Relaxed structures: Im-3m Li(100) on Pnma ZrGe(010)

6 cells of Li(100) on 2 of ZrGe(010), with [001] along [100]; the film is strained by +3.6% and +1.9% in the plane and −3.8% along its normal. The learned potential PET-MAD placed the film on the substrate, for up to three pairs of terminations. DFT then relaxed up to 6 Å on each side of the interface, with the rest of the substrate held and the rest of the film rigid, and the same atoms of each slab alone.

The interface (Ge24Li42Zr24), relaxed in r2SCAN+rVV10:
90
Lattice="0 7.0806 0 -10.7985 0 0 0 0 34.56" pbc="T T F"
Ge -10.231 3.267 6.772
Ge -4.832 3.267 6.772
Ge -8.663 6.808 6.767
Ge -3.264 6.808 6.767
Zr -7.518 2.315 7.053
Zr -2.119 2.315 7.053
Zr -5.982 5.848 7.051
Zr -0.583 5.848 7.051
Zr -10.1 1.257 8.802
Zr -4.701 1.257 8.802
Zr -8.797 4.797 8.805
Zr -3.398 4.797 8.805
Ge -7.294 0.321 8.853
Ge -1.894 0.321 8.853
Ge -6.204 3.861 8.858
Ge -0.804 3.861 8.858
Zr -7.396 2.284 10.781
Zr -1.997 2.284 10.781
Ge -9.976 3.203 10.769
Ge -4.576 3.203 10.769
Zr -6.1 5.828 10.782
Zr -0.701 5.828 10.782
Ge -8.918 6.746 10.77
Ge -3.518 6.746 10.77
Ge -7.287 0.322 12.743
Ge -1.886 0.319 12.74
Zr -10.098 1.25 12.717
Zr -4.7 1.251 12.718
Ge -6.211 3.862 12.741
Ge -0.813 3.86 12.739
Zr -8.797 4.791 12.718
Zr -3.4 4.79 12.717
Zr -7.395 2.275 14.713
Zr -1.999 2.273 14.704
Ge -9.981 3.222 14.651
Ge -4.584 3.218 14.654
Zr -6.103 5.815 14.713
Zr -0.7 5.813 14.705
Ge -8.914 6.758 14.654
Ge -3.517 6.762 14.651
Zr -10.162 1.249 16.49
Zr -4.772 1.241 16.505
Zr -8.727 4.781 16.506
Zr -3.336 4.788 16.49
Ge -1.99 0.246 16.731
Ge -7.429 0.262 16.738
Ge -6.069 3.803 16.739
Ge -0.71 3.786 16.732
Li -2.292 2.32 18.001
Li -0.408 5.861 17.999
Li -7.49 2.323 18.063
Li -6.007 5.864 18.062
Li -10.229 3.175 18.833
Li -3.269 6.717 18.831
Li -8.643 0.113 19.146
Li -4.856 3.651 19.146
Li -5.476 0.81 19.731
Li -8.022 4.355 19.725
Li -0.905 0.691 19.77
Li -1.795 4.234 19.766
Li -3.193 2.111 21.272
Li -10.305 5.648 21.268
Li -10.165 2.307 21.463
Li -6.947 2.289 21.479
Li -6.562 5.829 21.484
Li -3.343 5.845 21.46
Li -8.553 0.47 23.123
Li -4.953 0.47 23.123
Li -1.353 0.47 23.123
Li -8.553 4.011 23.123
Li -4.953 4.011 23.123
Li -1.353 4.011 23.123
Li -10.352 2.244 24.748
Li -6.753 2.244 24.748
Li -3.153 2.244 24.748
Li -10.352 5.784 24.748
Li -6.753 5.784 24.748
Li -3.153 5.784 24.748
Li -8.55 0.482 26.34
Li -4.951 0.482 26.34
Li -1.351 0.482 26.34
Li -8.55 4.022 26.34
Li -4.951 4.022 26.34
Li -1.351 4.022 26.34
Li -10.351 2.254 28.112
Li -6.751 2.254 28.112
Li -3.151 2.254 28.112
Li -10.351 5.794 28.112
Li -6.751 5.794 28.112
Li -3.151 5.794 28.112

The strained slab of Im-3m Li(100) alone (Li42), relaxed in r2SCAN+rVV10:
42
Lattice="0 7.0806 0 -10.7985 0 0 0 0 23.04" pbc="T T F"
Li -10.352 2.163 6.388
Li -6.752 2.163 6.388
Li -3.153 2.163 6.388
Li -10.352 5.703 6.388
Li -6.752 5.703 6.388
Li -3.153 5.703 6.388
Li -8.552 0.391 8.158
Li -4.953 0.391 8.158
Li -1.353 0.391 8.158
Li -8.552 3.931 8.158
Li -4.953 3.931 8.158
Li -1.353 3.931 8.158
Li -10.352 2.158 9.817
Li -6.753 2.158 9.817
Li -3.153 2.158 9.817
Li -10.352 5.699 9.817
Li -6.753 5.699 9.817
Li -3.153 5.699 9.817
Li -8.552 0.386 11.522
Li -4.953 0.386 11.522
Li -1.353 0.386 11.522
Li -8.552 3.926 11.522
Li -4.953 3.926 11.522
Li -1.353 3.926 11.522
Li -10.352 2.16 13.147
Li -6.753 2.16 13.147
Li -3.153 2.16 13.147
Li -10.352 5.7 13.147
Li -6.753 5.7 13.147
Li -3.153 5.7 13.147
Li -8.55 0.397 14.739
Li -4.951 0.397 14.739
Li -1.351 0.397 14.739
Li -8.55 3.938 14.739
Li -4.951 3.938 14.739
Li -1.351 3.938 14.739
Li -10.35 2.17 16.511
Li -6.751 2.17 16.511
Li -3.151 2.17 16.511
Li -10.35 5.71 16.511
Li -6.751 5.71 16.511
Li -3.151 5.71 16.511

The interface (Ge24Li42Zr24), relaxed in r2SCAN+rVV10:
90
Lattice="0 7.0806 0 -10.7985 0 0 0 0 35.84" pbc="T T F"
Ge -8.774 6.608 6.882
Ge -3.375 6.608 6.882
Zr -6.034 5.914 7.209
Zr -0.635 5.914 7.209
Ge -7.362 0.561 8.709
Ge -1.963 0.561 8.709
Ge -6.121 3.722 8.691
Ge -0.722 3.722 8.691
Zr -10.103 1.208 8.946
Zr -4.704 1.208 8.946
Zr -8.734 4.778 8.983
Zr -3.335 4.778 8.983
Zr -7.407 2.303 10.806
Zr -2.008 2.303 10.806
Ge -10.003 3.218 10.81
Ge -4.604 3.218 10.81
Zr -6.103 5.814 10.759
Zr -0.704 5.814 10.759
Ge -8.888 6.744 10.828
Ge -3.489 6.744 10.828
Ge -7.278 0.342 12.748
Ge -1.878 0.342 12.748
Zr -10.092 1.25 12.748
Zr -4.693 1.25 12.748
Ge -6.22 3.882 12.748
Ge -0.821 3.882 12.748
Zr -8.805 4.79 12.748
Zr -3.406 4.79 12.748
Zr -7.373 2.259 14.71
Zr -1.972 2.27 14.712
Ge -9.959 3.204 14.666
Ge -4.555 3.203 14.685
Zr -6.094 5.832 14.692
Zr -0.695 5.857 14.706
Ge -8.897 6.75 14.727
Ge -3.485 6.735 14.723
Zr -10.077 1.313 16.615
Zr -4.707 1.263 16.59
Ge -6.103 3.892 16.644
Ge -0.706 3.938 16.617
Zr -8.73 4.72 16.562
Zr -3.355 4.731 16.624
Ge -7.345 0.242 16.792
Ge -1.92 0.299 16.797
Li -5.896 5.789 18.224
Li -0.636 5.769 18.306
Zr -7.363 2.364 18.446
Zr -1.929 2.447 18.446
Ge -9.967 3.19 18.774
Li -3.371 0.014 18.914
Ge -4.558 2.808 18.873
Li -8.394 6.394 19.085
Li -10.541 0.927 19.729
Li -3.331 4.791 19.878
Li -5.463 0.822 20.444
Li -5.844 4.251 20.577
Li -0.745 4.374 20.636
Li -8.721 4.286 20.741
Li -1.853 0.295 21.235
Li -8.449 1.296 21.212
Li -3.407 2.644 21.826
Li -7.012 6.189 22.389
Li -10.777 2.5 22.491
Li -3.759 5.976 22.516
Li -10.366 6.256 22.53
Li -6.856 2.752 22.679
Li -8.834 0.858 24.234
Li -5.235 0.858 24.234
Li -1.635 0.858 24.234
Li -8.834 4.398 24.234
Li -5.235 4.398 24.234
Li -1.635 4.398 24.234
Li -10.634 2.632 25.859
Li -7.034 2.632 25.859
Li -3.435 2.632 25.859
Li -10.634 6.172 25.859
Li -7.034 6.172 25.859
Li -3.435 6.172 25.859
Li -8.832 0.869 27.451
Li -5.233 0.869 27.451
Li -1.633 0.869 27.451
Li -8.832 4.41 27.451
Li -5.233 4.41 27.451
Li -1.633 4.41 27.451
Li -10.632 2.641 29.223
Li -7.033 2.641 29.223
Li -3.433 2.641 29.223
Li -10.632 6.182 29.223
Li -7.033 6.182 29.223
Li -3.433 6.182 29.223
